Relaxed surfaces of MgIn5Nb6O24 (P-1)

Miller indices refer to the conventional cell with roughly a = 15.1 Å, b = 7.8 Å, c = 9.2 Å, alpha = 95.4°, beta = 81.9°, gamma = 125.8°. A slab's termination, or an adsorbate's site, needn't be the most stable one. Unless it was free, the lattice is the bulk crystal's, which may come from another functional.

A (2-11) slab (20 In, 4 Mg, 24 Nb and 96 O atoms, net moment 4 μB), relaxed in r2SCAN:
144
Lattice="11.4739 0 0 5.0962 13.0196 0 0 0 25.0768" pbc="T T F"
O 13.224 7.438 6.119
O 3.032 0.343 6.175
O 10.662 0.985 6.204
O 7.806 2.323 6.17
O 3.965 3.204 6.18
O 12.45 4.534 6.163
O 8.539 5.253 6.167
O 5.695 6.828 6.155
O 10.341 8.846 6.154
O 6.456 9.708 6.193
O 15.007 11.048 6.217
O 11.093 11.762 6.201
In 6.935 0.528 6.73
Mg 11.522 2.8 6.697
In 9.443 7.04 6.749
In 14.11 9.212 6.682
In 7.378 11.492 6.734
In 4.87 5.038 6.784
Nb 12.858 5.946 7.217
Nb 15.424 12.57 7.248
Nb 3.577 1.783 7.271
Nb 8.228 3.779 7.266
Nb 6.054 8.265 7.299
Nb 10.716 10.27 7.275
O 1.563 1.989 7.726
O 5.375 1.321 7.795
O 10.062 3.483 7.796
O 6.327 4.087 7.84
O 3.243 5.691 7.804
O 10.986 6.271 7.838
O 7.927 7.88 7.82
O 12.613 10.033 7.835
O 8.869 10.648 7.829
O 5.836 12.276 7.793
O 4.177 8.545 7.851
O 13.539 12.76 7.875
O 12.419 4.549 8.923
O 5.592 6.773 8.924
O 3.029 0.273 8.962
O 10.703 0.696 9.029
O 7.736 2.421 8.981
O 3.919 2.982 8.962
O 8.616 5.161 8.975
O 13.302 7.357 8.978
O 10.286 8.965 8.955
O 6.499 9.52 9.025
O 15.076 11.099 9.049
O 11.152 11.692 9.011
Nb 10.509 4.866 9.414
Nb 1.165 0.44 9.498
Nb 5.865 2.748 9.46
Nb 3.704 7.104 9.482
Nb 8.351 9.23 9.462
Nb 12.977 11.402 9.458
In 9.248 1.63 10.216
In 2.445 3.848 10.224
In 7.079 5.98 10.214
In 11.778 8.132 10.207
In 9.625 12.51 10.245
Mg 5.06 10.232 10.349
O 5.684 1.257 10.603
O 1.342 1.992 10.562
O 10.36 3.412 10.608
O 5.977 4.166 10.625
O 3.551 5.627 10.614
O 10.685 6.313 10.609
O 8.242 7.759 10.617
O 3.911 8.538 10.636
O 12.909 9.943 10.614
O 8.576 10.692 10.63
O 6.1 12.051 10.647
O 13.258 12.832 10.63
O 7.995 2.356 11.947
O 3.679 3.137 11.93
O 12.677 4.496 11.946
O 5.868 6.649 11.941
O 3.341 0.175 12.016
O 10.473 0.911 11.974
O 8.344 5.245 11.962
O 13.011 7.428 11.96
O 10.569 8.874 11.967
O 6.228 9.56 11.963
O 15.276 11.021 11.952
O 10.893 11.775 11.969
Mg 4.72 4.956 12.228
In 11.628 2.678 12.332
In 6.908 0.538 12.361
In 9.475 7.056 12.37
In 14.174 9.208 12.363
In 7.334 11.34 12.352
Nb 3.517 1.729 13.08
Nb 8.276 3.785 13.118
Nb 12.902 5.958 13.115
Nb 6.075 8.083 13.095
Nb 15.388 12.439 13.117
Nb 10.743 10.322 13.163
O 5.454 1.472 13.548
O 6.177 4.088 13.528
O 1.654 1.895 13.615
O 10.1 3.496 13.566
O 3.28 5.667 13.552
O 10.967 6.223 13.622
O 7.951 7.829 13.599
O 12.637 10.026 13.601
O 5.861 12.206 13.615
O 13.517 12.767 13.595
O 4.187 8.415 13.654
O 8.834 10.637 13.653
O 7.714 2.428 14.702
O 12.384 4.54 14.748
O 8.64 5.155 14.742
O 5.602 6.643 14.726
O 10.267 8.916 14.739
O 14.926 11.101 14.737
O 10.782 0.847 14.782
O 3.943 2.913 14.784
O 13.326 7.308 14.757
O 6.536 9.497 14.773
O 11.191 11.704 14.78
O 3.119 0.181 14.853
Nb 1.105 0.384 15.305
Nb 5.829 2.618 15.329
Nb 10.537 4.917 15.302
Nb 3.725 6.923 15.278
Nb 13.025 11.408 15.31
Nb 8.395 9.242 15.36
In 9.221 1.64 15.847
In 2.401 3.696 15.843
In 11.81 8.147 15.828
In 4.908 10.149 15.793
In 7.144 5.976 15.894
Mg 9.732 12.389 15.88
O 5.495 1.185 16.373
O 1.652 1.825 16.402
O 10.161 3.425 16.376
O 6.247 4.14 16.359
O 3.323 5.48 16.384
O 10.912 6.342 16.423
O 4.084 8.359 16.423
O 12.714 9.934 16.409
O 8.803 10.655 16.413
O 5.813 11.983 16.398
O 13.447 12.864 16.406
O 8.029 7.751 16.457

A (2-11) slab with H added as an adsorbate (1 H, 20 In, 4 Mg, 24 Nb and 96 O atoms, net moment 3 μB), relaxed in r2SCAN with the first 48 atoms held:
145
Lattice="11.4739 0 0 5.0962 13.0196 0 0 0 25.0768" pbc="T T F"
O 13.224 7.438 6.119
O 3.032 0.343 6.175
O 10.662 0.985 6.204
O 7.806 2.323 6.17
O 3.965 3.204 6.18
O 12.45 4.534 6.163
O 8.539 5.253 6.167
O 5.695 6.828 6.155
O 10.341 8.846 6.154
O 6.456 9.708 6.193
O 15.007 11.048 6.217
O 11.093 11.762 6.201
In 6.935 0.528 6.73
Mg 11.522 2.8 6.697
In 9.443 7.04 6.749
In 14.11 9.212 6.682
In 7.378 11.492 6.734
In 4.87 5.038 6.784
Nb 12.858 5.946 7.217
Nb 15.424 12.57 7.248
Nb 3.577 1.783 7.271
Nb 8.228 3.779 7.266
Nb 6.054 8.265 7.299
Nb 10.716 10.27 7.275
O 1.563 1.989 7.726
O 5.375 1.321 7.795
O 10.062 3.483 7.796
O 6.327 4.087 7.84
O 3.243 5.691 7.804
O 10.986 6.271 7.838
O 7.927 7.88 7.82
O 12.613 10.033 7.835
O 8.869 10.648 7.829
O 5.836 12.276 7.793
O 4.177 8.545 7.851
O 13.539 12.76 7.875
O 12.419 4.549 8.923
O 5.592 6.773 8.924
O 3.029 0.273 8.962
O 10.703 0.696 9.029
O 7.736 2.421 8.981
O 3.919 2.982 8.962
O 8.616 5.161 8.975
O 13.302 7.357 8.978
O 10.286 8.965 8.955
O 6.499 9.52 9.025
O 15.076 11.099 9.049
O 11.152 11.692 9.011
Nb 10.512 4.868 9.408
Nb 1.163 0.439 9.499
Nb 5.866 2.744 9.457
Nb 3.703 7.094 9.487
Nb 8.351 9.246 9.46
Nb 12.978 11.402 9.451
In 9.245 1.638 10.233
In 2.457 3.833 10.237
In 7.075 5.987 10.195
In 11.778 8.122 10.206
In 9.622 12.514 10.241
Mg 5.057 10.24 10.355
O 5.698 1.259 10.611
O 1.339 1.998 10.558
O 10.364 3.417 10.601
O 5.99 4.164 10.621
O 3.555 5.618 10.626
O 10.685 6.314 10.604
O 8.225 7.769 10.615
O 3.907 8.534 10.634
O 12.903 9.938 10.607
O 8.57 10.695 10.634
O 6.1 12.051 10.647
O 13.258 12.831 10.622
O 8.344 5.265 11.929
O 5.858 6.651 11.941
O 3.333 0.179 11.98
O 10.472 0.912 11.951
O 8.039 2.344 12.02
O 3.685 3.095 11.977
O 12.694 4.493 11.955
O 13.005 7.42 12.006
O 10.586 8.85 11.954
O 6.225 9.568 11.969
O 15.266 11.031 11.961
O 10.901 11.772 11.955
In 6.933 0.528 12.342
In 11.595 2.683 12.308
Mg 4.77 4.896 12.257
In 9.441 7.081 12.336
In 14.154 9.233 12.34
In 7.319 11.362 12.385
Nb 3.472 1.667 13.123
Nb 8.035 3.878 13.122
Nb 12.995 5.921 13.127
Nb 6.048 8.088 13.085
Nb 10.744 10.318 13.141
Nb 15.409 12.457 13.132
O 6.246 4.104 13.509
O 5.446 1.371 13.603
O 1.618 1.932 13.596
O 10.162 3.628 13.576
O 3.323 5.675 13.553
O 10.896 6.118 13.577
O 7.911 7.76 13.63
O 4.142 8.398 13.632
O 12.639 10.023 13.61
O 8.844 10.551 13.587
O 5.824 12.195 13.624
O 13.509 12.798 13.633
O 10.815 0.903 14.717
O 10.27 8.87 14.71
O 3.061 0.245 14.787
O 3.967 2.997 14.775
O 12.421 4.609 14.777
O 8.647 5.124 14.766
O 5.584 6.762 14.762
O 13.313 7.289 14.806
O 6.534 9.525 14.759
O 14.917 11.121 14.757
O 11.168 11.684 14.77
O 7.723 2.504 14.857
Nb 5.813 2.522 15.208
Nb 1.234 0.525 15.319
Nb 10.545 4.875 15.331
Nb 3.736 7.073 15.299
Nb 8.403 9.282 15.325
Nb 13.008 11.41 15.312
In 9.271 1.572 15.848
In 7.202 6.106 15.778
In 4.987 10.317 15.812
Mg 9.64 12.429 15.75
In 2.442 3.777 15.883
In 11.794 8.173 15.864
O 5.479 1.194 16.347
O 1.546 2.002 16.433
O 10.164 3.399 16.394
O 6.073 4.324 16.379
O 3.491 5.521 16.395
O 10.895 6.354 16.403
O 4.091 8.504 16.415
O 12.697 9.942 16.427
O 8.799 10.696 16.365
O 5.864 12.117 16.418
O 13.427 12.849 16.432
O 8.066 7.821 16.476
H 5.187 4.713 16.563

A (2-11) slab with H added as an adsorbate (1 H, 20 In, 4 Mg, 24 Nb and 96 O atoms, net moment 3 μB), relaxed in r2SCAN with the first 48 atoms held:
145
Lattice="11.4739 0 0 5.0962 13.0196 0 0 0 25.0768" pbc="T T F"
O 13.224 7.438 6.119
O 3.032 0.343 6.175
O 10.662 0.985 6.204
O 7.806 2.323 6.17
O 3.965 3.204 6.18
O 12.45 4.534 6.163
O 8.539 5.253 6.167
O 5.695 6.828 6.155
O 10.341 8.846 6.154
O 6.456 9.708 6.193
O 15.007 11.048 6.217
O 11.093 11.762 6.201
In 6.935 0.528 6.73
Mg 11.522 2.8 6.697
In 9.443 7.04 6.749
In 14.11 9.212 6.682
In 7.378 11.492 6.734
In 4.87 5.038 6.784
Nb 12.858 5.946 7.217
Nb 15.424 12.57 7.248
Nb 3.577 1.783 7.271
Nb 8.228 3.779 7.266
Nb 6.054 8.265 7.299
Nb 10.716 10.27 7.275
O 1.563 1.989 7.726
O 5.375 1.321 7.795
O 10.062 3.483 7.796
O 6.327 4.087 7.84
O 3.243 5.691 7.804
O 10.986 6.271 7.838
O 7.927 7.88 7.82
O 12.613 10.033 7.835
O 8.869 10.648 7.829
O 5.836 12.276 7.793
O 4.177 8.545 7.851
O 13.539 12.76 7.875
O 12.419 4.549 8.923
O 5.592 6.773 8.924
O 3.029 0.273 8.962
O 10.703 0.696 9.029
O 7.736 2.421 8.981
O 3.919 2.982 8.962
O 8.616 5.161 8.975
O 13.302 7.357 8.978
O 10.286 8.965 8.955
O 6.499 9.52 9.025
O 15.076 11.099 9.049
O 11.152 11.692 9.011
Nb 10.509 4.867 9.415
Nb 1.164 0.437 9.5
Nb 5.866 2.745 9.456
Nb 3.703 7.104 9.478
Nb 8.353 9.232 9.461
Nb 12.978 11.406 9.462
In 9.248 1.635 10.223
In 2.434 3.832 10.221
In 7.084 5.987 10.213
In 11.782 8.137 10.209
In 9.627 12.51 10.244
Mg 5.059 10.23 10.347
O 5.683 1.259 10.607
O 1.332 1.987 10.568
O 10.365 3.415 10.609
O 5.978 4.175 10.609
O 3.541 5.618 10.599
O 10.691 6.317 10.607
O 8.244 7.764 10.619
O 3.914 8.533 10.639
O 12.915 9.944 10.616
O 8.578 10.692 10.631
O 6.097 12.046 10.647
O 13.256 12.836 10.634
O 7.989 2.369 11.947
O 3.682 3.12 11.922
O 3.335 0.17 12.01
O 10.473 0.914 11.977
O 12.683 4.493 11.951
O 8.35 5.257 11.955
O 5.867 6.646 11.955
O 13.022 7.428 11.966
O 10.577 8.877 11.971
O 6.232 9.557 11.965
O 15.278 11.016 11.955
O 10.898 11.776 11.972
Mg 4.708 4.921 12.154
In 6.903 0.55 12.373
In 11.621 2.684 12.353
In 9.488 7.057 12.37
In 14.186 9.201 12.371
In 7.335 11.34 12.353
Nb 3.53 1.715 13.081
Nb 8.238 3.805 13.117
Nb 12.919 5.954 13.118
Nb 6.095 8.085 13.099
Nb 15.388 12.441 13.115
Nb 10.748 10.326 13.166
O 6.188 4.232 13.545
O 3.307 5.666 13.541
O 5.43 1.431 13.575
O 1.656 1.894 13.625
O 10.074 3.52 13.561
O 10.983 6.232 13.621
O 7.969 7.842 13.6
O 12.645 10.021 13.605
O 5.859 12.204 13.616
O 13.519 12.77 13.597
O 4.21 8.401 13.669
O 8.838 10.636 13.655
H 6.034 5.102 13.984
O 7.689 2.439 14.685
O 12.386 4.537 14.739
O 10.275 8.918 14.748
O 14.93 11.097 14.736
O 10.779 0.853 14.776
O 3.95 2.934 14.781
O 8.64 5.182 14.763
O 5.653 6.597 14.755
O 13.349 7.298 14.764
O 6.545 9.488 14.783
O 11.198 11.697 14.783
O 3.113 0.179 14.856
Nb 1.101 0.387 15.304
Nb 5.82 2.626 15.342
Nb 10.532 4.92 15.295
Nb 3.748 6.911 15.278
Nb 13.031 11.405 15.314
Nb 8.408 9.248 15.366
In 9.207 1.648 15.825
In 2.394 3.69 15.839
In 11.824 8.142 15.822
In 4.913 10.147 15.79
Mg 9.741 12.402 15.869
In 7.187 5.978 16.007
O 5.494 1.198 16.389
O 1.65 1.823 16.409
O 10.155 3.425 16.367
O 6.267 4.132 16.395
O 3.333 5.47 16.38
O 10.921 6.34 16.422
O 4.115 8.341 16.423
O 12.73 9.928 16.412
O 8.81 10.667 16.409
O 5.809 11.984 16.395
O 13.445 12.87 16.4
O 8.05 7.769 16.495

A (2-11) slab with H added as an adsorbate (1 H, 20 In, 4 Mg, 24 Nb and 96 O atoms, net moment 3 μB), relaxed in r2SCAN with the first 48 atoms held:
145
Lattice="11.4739 0 0 5.0962 13.0196 0 0 0 25.0768" pbc="T T F"
O 13.224 7.438 6.119
O 3.032 0.343 6.175
O 10.662 0.985 6.204
O 7.806 2.323 6.17
O 3.965 3.204 6.18
O 12.45 4.534 6.163
O 8.539 5.253 6.167
O 5.695 6.828 6.155
O 10.341 8.846 6.154
O 6.456 9.708 6.193
O 15.007 11.048 6.217
O 11.093 11.762 6.201
In 6.935 0.528 6.73
Mg 11.522 2.8 6.697
In 9.443 7.04 6.749
In 14.11 9.212 6.682
In 7.378 11.492 6.734
In 4.87 5.038 6.784
Nb 12.858 5.946 7.217
Nb 15.424 12.57 7.248
Nb 3.577 1.783 7.271
Nb 8.228 3.779 7.266
Nb 6.054 8.265 7.299
Nb 10.716 10.27 7.275
O 1.563 1.989 7.726
O 5.375 1.321 7.795
O 10.062 3.483 7.796
O 6.327 4.087 7.84
O 3.243 5.691 7.804
O 10.986 6.271 7.838
O 7.927 7.88 7.82
O 12.613 10.033 7.835
O 8.869 10.648 7.829
O 5.836 12.276 7.793
O 4.177 8.545 7.851
O 13.539 12.76 7.875
O 12.419 4.549 8.923
O 5.592 6.773 8.924
O 3.029 0.273 8.962
O 10.703 0.696 9.029
O 7.736 2.421 8.981
O 3.919 2.982 8.962
O 8.616 5.161 8.975
O 13.302 7.357 8.978
O 10.286 8.965 8.955
O 6.499 9.52 9.025
O 15.076 11.099 9.049
O 11.152 11.692 9.011
Nb 10.514 4.849 9.4
Nb 12.979 11.42 9.449
Nb 1.164 0.448 9.506
Nb 5.865 2.747 9.462
Nb 3.702 7.089 9.487
Nb 8.35 9.237 9.462
In 9.246 1.63 10.23
In 7.074 5.984 10.206
In 11.785 8.131 10.182
In 9.619 12.509 10.236
In 2.451 3.826 10.264
Mg 5.055 10.241 10.336
O 5.68 1.257 10.602
O 1.324 1.995 10.572
O 10.36 3.418 10.612
O 5.976 4.168 10.629
O 3.563 5.617 10.629
O 10.707 6.312 10.583
O 8.24 7.764 10.623
O 3.925 8.532 10.633
O 12.898 9.947 10.6
O 8.564 10.692 10.631
O 6.09 12.043 10.638
O 13.239 12.832 10.634
O 7.991 2.356 11.939
O 8.332 5.265 11.919
O 3.308 0.176 11.965
O 10.466 0.922 11.961
O 3.667 3.114 12.015
O 12.678 4.508 11.962
O 5.867 6.648 11.983
O 13.031 7.432 11.951
O 10.595 8.854 11.95
O 6.247 9.543 11.975
O 15.282 11.023 11.964
O 10.871 11.77 11.97
Mg 4.753 4.897 12.273
In 9.522 7.015 12.295
In 14.129 9.253 12.306
In 6.877 0.554 12.379
In 11.574 2.711 12.379
In 7.304 11.371 12.365
Nb 3.49 1.643 13.129
Nb 8.161 3.818 13.09
Nb 12.933 5.969 13.118
Nb 5.937 8.106 13.108
Nb 10.759 10.3 13.138
Nb 15.407 12.466 13.128
O 5.389 1.405 13.587
O 1.607 1.939 13.635
O 10.029 3.55 13.585
O 6.232 4.088 13.572
O 3.308 5.693 13.591
O 10.991 6.267 13.595
O 8.005 7.828 13.605
O 4.124 8.433 13.607
O 12.633 10.028 13.603
O 8.796 10.491 13.57
O 5.823 12.186 13.614
O 13.498 12.78 13.592
O 10.805 0.851 14.739
O 7.728 2.472 14.733
O 12.376 4.595 14.747
O 8.632 5.328 14.676
O 6.535 9.499 14.742
O 11.166 11.718 14.742
O 3.052 0.242 14.781
O 5.606 6.77 14.775
O 13.327 7.343 14.769
O 10.279 8.973 14.773
O 14.902 11.147 14.78
O 3.958 2.963 14.883
Nb 5.855 2.92 15.163
Nb 1.218 0.492 15.325
Nb 10.52 4.99 15.268
Nb 3.705 6.978 15.315
Nb 13.005 11.471 15.294
Nb 8.418 9.354 15.356
Mg 9.671 12.521 15.703
In 9.3 1.695 15.782
In 11.827 8.204 15.848
In 4.959 10.267 15.808
In 2.358 3.749 15.892
In 7.17 6.087 15.902
O 5.651 1.21 16.328
O 10.097 3.534 16.363
O 6.256 4.268 16.369
O 3.309 5.541 16.426
O 10.904 6.407 16.403
O 4.072 8.462 16.39
O 12.698 10.007 16.411
O 8.783 10.79 16.369
O 5.869 12.057 16.399
O 13.323 12.99 16.382
O 1.499 1.962 16.46
O 8.054 7.856 16.459
H 6.519 0.846 16.589

A (2-11) slab with H added as an adsorbate (1 H, 20 In, 4 Mg, 24 Nb and 96 O atoms, net moment 3 μB), relaxed in r2SCAN with the first 48 atoms held:
145
Lattice="11.4739 0 0 5.0962 13.0196 0 0 0 25.0768" pbc="T T F"
O 13.224 7.438 6.119
O 3.032 0.343 6.175
O 10.662 0.985 6.204
O 7.806 2.323 6.17
O 3.965 3.204 6.18
O 12.45 4.534 6.163
O 8.539 5.253 6.167
O 5.695 6.828 6.155
O 10.341 8.846 6.154
O 6.456 9.708 6.193
O 15.007 11.048 6.217
O 11.093 11.762 6.201
In 6.935 0.528 6.73
Mg 11.522 2.8 6.697
In 9.443 7.04 6.749
In 14.11 9.212 6.682
In 7.378 11.492 6.734
In 4.87 5.038 6.784
Nb 12.858 5.946 7.217
Nb 15.424 12.57 7.248
Nb 3.577 1.783 7.271
Nb 8.228 3.779 7.266
Nb 6.054 8.265 7.299
Nb 10.716 10.27 7.275
O 1.563 1.989 7.726
O 5.375 1.321 7.795
O 10.062 3.483 7.796
O 6.327 4.087 7.84
O 3.243 5.691 7.804
O 10.986 6.271 7.838
O 7.927 7.88 7.82
O 12.613 10.033 7.835
O 8.869 10.648 7.829
O 5.836 12.276 7.793
O 4.177 8.545 7.851
O 13.539 12.76 7.875
O 12.419 4.549 8.923
O 5.592 6.773 8.924
O 3.029 0.273 8.962
O 10.703 0.696 9.029
O 7.736 2.421 8.981
O 3.919 2.982 8.962
O 8.616 5.161 8.975
O 13.302 7.357 8.978
O 10.286 8.965 8.955
O 6.499 9.52 9.025
O 15.076 11.099 9.049
O 11.152 11.692 9.011
Nb 10.512 4.868 9.413
Nb 1.165 0.44 9.498
Nb 5.864 2.75 9.458
Nb 3.704 7.103 9.485
Nb 8.351 9.227 9.458
Nb 12.977 11.407 9.458
In 9.246 1.63 10.211
In 2.45 3.841 10.234
In 7.076 5.978 10.216
In 11.781 8.133 10.205
In 9.624 12.513 10.243
Mg 5.058 10.237 10.353
O 5.682 1.26 10.604
O 1.339 1.995 10.558
O 10.353 3.414 10.607
O 5.974 4.163 10.629
O 3.552 5.623 10.618
O 10.685 6.313 10.609
O 8.24 7.758 10.617
O 3.911 8.54 10.632
O 12.913 9.948 10.612
O 8.58 10.693 10.621
O 6.106 12.052 10.649
O 13.253 12.836 10.631
O 7.989 2.357 11.949
O 12.674 4.505 11.937
O 5.859 6.642 11.941
O 3.349 0.172 12.029
O 10.47 0.915 11.957
O 3.673 3.118 11.966
O 8.34 5.251 11.974
O 13.023 7.437 11.956
O 10.586 8.863 11.956
O 6.232 9.556 11.957
O 15.282 11.034 11.965
O 10.892 11.775 11.962
Mg 4.709 4.944 12.242
In 11.621 2.685 12.323
In 7.348 11.329 12.343
In 6.89 0.543 12.357
In 9.476 7.064 12.365
In 14.171 9.228 12.358
Nb 3.517 1.702 13.121
Nb 8.271 3.784 13.117
Nb 12.906 5.966 13.106
Nb 6.077 8.079 13.089
Nb 15.36 12.469 13.126
Nb 10.735 10.317 13.152
O 6.182 4.092 13.534
O 5.458 1.47 13.578
O 1.637 1.908 13.606
O 10.099 3.506 13.559
O 3.268 5.652 13.578
O 10.962 6.225 13.623
O 7.939 7.798 13.603
O 4.18 8.413 13.64
O 12.641 10.033 13.607
O 8.839 10.564 13.604
O 5.869 12.193 13.612
O 13.504 12.787 13.593
O 10.804 0.841 14.73
O 7.724 2.447 14.713
O 12.386 4.566 14.721
O 5.598 6.669 14.732
O 10.273 8.906 14.737
O 14.918 11.111 14.74
O 3.957 2.938 14.816
O 8.649 5.134 14.781
O 13.325 7.331 14.753
O 6.534 9.507 14.756
O 11.174 11.703 14.772
O 3.066 0.275 14.911
Nb 1.212 0.34 15.195
Nb 10.54 4.916 15.288
Nb 3.732 7.004 15.278
Nb 8.4 9.257 15.34
Nb 13.003 11.391 15.311
Nb 5.843 2.637 15.352
In 9.24 1.598 15.789
In 2.462 3.836 15.796
In 11.803 8.144 15.833
In 4.934 10.207 15.787
Mg 9.691 12.445 15.818
In 7.144 6.003 15.895
O 5.522 1.205 16.39
O 1.352 2.102 16.435
O 10.286 3.352 16.354
O 6.254 4.168 16.375
O 3.349 5.579 16.425
O 10.921 6.324 16.425
O 4.092 8.429 16.422
O 12.697 9.931 16.424
O 8.794 10.683 16.372
O 5.87 12.02 16.369
O 13.439 12.851 16.395
O 8.035 7.771 16.454
H 11.933 2.48 16.597

A (2-11) slab (20 In, 4 Mg, 24 Nb and 96 O atoms, net moment 2 μB), relaxed in r2SCAN with the first 48 atoms held:
144
Lattice="11.4739 0 0 5.0962 13.0196 0 0 0 25.0768" pbc="T T F"
O 13.224 7.438 6.119
O 3.032 0.343 6.175
O 10.662 0.985 6.204
O 7.806 2.323 6.17
O 3.965 3.204 6.18
O 12.45 4.534 6.163
O 8.539 5.253 6.167
O 5.695 6.828 6.155
O 10.341 8.846 6.154
O 6.456 9.708 6.193
O 15.007 11.048 6.217
O 11.093 11.762 6.201
In 6.935 0.528 6.73
Mg 11.522 2.8 6.697
In 9.443 7.04 6.749
In 14.11 9.212 6.682
In 7.378 11.492 6.734
In 4.87 5.038 6.784
Nb 12.858 5.946 7.217
Nb 15.424 12.57 7.248
Nb 3.577 1.783 7.271
Nb 8.228 3.779 7.266
Nb 6.054 8.265 7.299
Nb 10.716 10.27 7.275
O 1.563 1.989 7.726
O 5.375 1.321 7.795
O 10.062 3.483 7.796
O 6.327 4.087 7.84
O 3.243 5.691 7.804
O 10.986 6.271 7.838
O 7.927 7.88 7.82
O 12.613 10.033 7.835
O 8.869 10.648 7.829
O 5.836 12.276 7.793
O 4.177 8.545 7.851
O 13.539 12.76 7.875
O 12.419 4.549 8.923
O 5.592 6.773 8.924
O 3.029 0.273 8.962
O 10.703 0.696 9.029
O 7.736 2.421 8.981
O 3.919 2.982 8.962
O 8.616 5.161 8.975
O 13.302 7.357 8.978
O 10.286 8.965 8.955
O 6.499 9.52 9.025
O 15.076 11.099 9.049
O 11.152 11.692 9.011
Nb 10.515 4.849 9.402
Nb 1.165 0.447 9.506
Nb 5.865 2.747 9.462
Nb 3.701 7.09 9.486
Nb 8.351 9.237 9.463
Nb 12.979 11.42 9.45
In 9.246 1.63 10.231
In 7.073 5.985 10.201
In 11.785 8.132 10.184
In 9.619 12.506 10.235
In 2.45 3.824 10.267
Mg 5.054 10.241 10.337
O 5.68 1.256 10.599
O 1.324 1.994 10.573
O 10.36 3.418 10.613
O 5.976 4.169 10.628
O 3.562 5.617 10.627
O 10.709 6.313 10.584
O 8.241 7.763 10.624
O 3.924 8.532 10.634
O 12.898 9.948 10.601
O 8.562 10.69 10.632
O 6.09 12.041 10.637
O 13.238 12.834 10.634
O 7.991 2.358 11.945
O 8.341 5.264 11.909
O 3.307 0.173 11.959
O 10.463 0.922 11.961
O 3.665 3.116 12.022
O 12.675 4.506 11.963
O 5.87 6.647 11.98
O 13.032 7.431 11.954
O 10.593 8.857 11.953
O 6.244 9.542 11.978
O 15.279 11.024 11.959
O 10.869 11.77 11.969
Mg 4.749 4.9 12.263
In 9.526 7.021 12.296
In 14.129 9.254 12.31
In 6.877 0.551 12.38
In 11.578 2.705 12.381
In 7.303 11.369 12.367
Nb 3.5 1.633 13.126
Nb 8.171 3.827 13.081
Nb 12.934 5.967 13.119
Nb 5.938 8.103 13.109
Nb 10.76 10.303 13.143
Nb 15.402 12.464 13.129
O 5.394 1.422 13.569
O 1.613 1.938 13.636
O 10.03 3.553 13.581
O 6.235 4.107 13.561
O 3.309 5.684 13.592
O 10.991 6.263 13.595
O 8.002 7.816 13.611
O 4.122 8.425 13.607
O 12.626 10.026 13.602
O 8.793 10.495 13.579
O 5.818 12.185 13.612
O 13.495 12.779 13.595
O 10.802 0.857 14.736
O 8.631 5.327 14.672
O 6.534 9.492 14.746
O 11.161 11.726 14.747
O 3.049 0.232 14.77
O 7.722 2.454 14.753
O 12.377 4.591 14.752
O 5.607 6.769 14.778
O 13.327 7.338 14.772
O 10.276 8.974 14.776
O 14.9 11.135 14.765
O 3.963 2.95 14.904
Nb 5.889 2.962 15.155
Nb 1.214 0.493 15.318
Nb 10.522 4.985 15.266
Nb 3.707 6.978 15.317
Nb 13.004 11.48 15.306
Nb 8.415 9.354 15.361
Mg 9.653 12.489 15.71
In 9.296 1.676 15.813
In 11.827 8.205 15.848
In 4.955 10.271 15.805
In 2.357 3.748 15.907
In 7.182 6.107 15.905
O 5.365 1.329 16.296
O 10.089 3.528 16.359
O 6.278 4.293 16.379
O 3.311 5.538 16.428
O 10.902 6.404 16.4
O 4.073 8.461 16.39
O 12.696 10.005 16.413
O 8.772 10.783 16.384
O 5.866 12.058 16.393
O 13.379 12.957 16.392
O 1.499 1.959 16.46
O 8.063 7.863 16.474
